Relaxed surfaces of CsTi2As2O (I4/mcm)

Miller indices refer to the conventional cell with roughly a = 5.7 Å, c = 16.7 Å. A slab's termination, or an adsorbate's site, needn't be the most stable one. Unless it was free, the lattice is the bulk crystal's, which may come from another functional.

A (100) slab (12 As, 6 Cs, 6 O and 12 Ti atoms), relaxed in RPBE:
36
Lattice="5.7692 0 0 0 17.2113 0 0 0 24.7387" pbc="T T F"
Ti 1.634 0 8.561
Ti 4.136 8.606 8.561
Cs 0 4.303 9.19
Cs 0 12.908 9.19
O 0.033 0 9.511
As 2.835 1.845 9.513
As 2.934 6.761 9.513
O 5.736 8.606 9.511
As 2.934 10.45 9.513
As 2.835 15.367 9.513
Ti 4.292 0 10.678
Ti 1.477 8.606 10.678
Ti 1.349 0 11.187
Ti 4.42 8.606 11.187
O 2.885 0 12.369
As 0 1.83 12.369
Cs 2.885 4.303 12.369
As 0 6.775 12.369
O 2.885 8.606 12.369
As 0 10.436 12.369
Cs 2.885 12.908 12.369
As 0 15.381 12.369
Ti 4.42 0 13.552
Ti 1.349 8.606 13.552
Ti 1.477 0 14.061
Ti 4.292 8.606 14.061
O 5.736 0 15.227
As 2.934 1.845 15.226
As 2.835 6.761 15.226
O 0.033 8.606 15.227
As 2.835 10.45 15.226
As 2.934 15.367 15.226
Cs 0 4.303 15.548
Cs 0 12.908 15.548
Ti 4.136 0 16.178
Ti 1.634 8.606 16.178

A (100) slab with CO added as an adsorbate (24 As, 1 C, 12 Cs, 13 O and 24 Ti atoms), relaxed in RPBE with the first 44 atoms held:
74
Lattice="11.5385 0 0 0 17.2113 0 0 0 24.7387" pbc="T T F"
Ti 1.634 0 7.311
Ti 7.403 0 7.311
Ti 4.136 8.606 7.311
Ti 9.905 8.606 7.311
Cs 0 4.303 7.94
Cs 5.769 4.303 7.94
Cs 0 12.908 7.94
Cs 5.769 12.908 7.94
O 0.033 0 8.261
O 5.802 0 8.261
As 2.835 1.845 8.263
As 8.605 1.845 8.263
As 2.934 6.761 8.263
As 8.703 6.761 8.263
O 5.736 8.606 8.261
O 11.505 8.606 8.261
As 2.934 10.45 8.263
As 8.703 10.45 8.263
As 2.835 15.367 8.263
As 8.605 15.367 8.263
Ti 4.292 0 9.428
Ti 10.061 0 9.428
Ti 1.477 8.606 9.428
Ti 7.246 8.606 9.428
Ti 1.349 0 9.937
Ti 7.119 0 9.937
Ti 4.42 8.606 9.937
Ti 10.189 8.606 9.937
O 2.885 0 11.119
O 8.654 0 11.119
As 0 1.83 11.119
As 5.769 1.83 11.119
Cs 2.885 4.303 11.119
Cs 8.654 4.303 11.119
As 0 6.775 11.119
As 5.769 6.775 11.119
O 2.885 8.606 11.119
O 8.654 8.606 11.119
As 0 10.436 11.119
As 5.769 10.436 11.119
Cs 2.885 12.908 11.119
Cs 8.654 12.908 11.119
As 0 15.381 11.119
As 5.769 15.381 11.119
Ti 4.444 0 12.295
Ti 10.198 0 12.301
Ti 1.35 8.606 12.302
Ti 7.119 8.606 12.302
Ti 1.477 -0.001 12.76
Ti 7.263 0 12.843
Ti 4.294 8.606 12.809
Ti 10.063 8.605 12.809
O 5.733 0 13.957
O 11.526 0 13.96
As 8.727 1.835 13.992
As 2.913 1.851 13.978
As 2.839 6.76 13.976
As 8.604 6.761 13.976
O 0.036 8.605 13.978
O 5.805 8.606 13.977
As 2.838 10.451 13.976
As 8.604 10.45 13.976
As 2.914 15.359 13.978
As 8.727 15.376 13.992
Cs 5.781 4.312 14.331
Cs 11.526 4.338 14.322
Cs 5.782 12.899 14.331
Cs 11.527 12.872 14.322
Ti 9.949 0 14.943
Ti 1.637 8.605 14.927
Ti 7.404 8.606 14.928
Ti 4.087 0 14.954
C 2.456 17.209 16.321
O 1.486 17.208 16.979
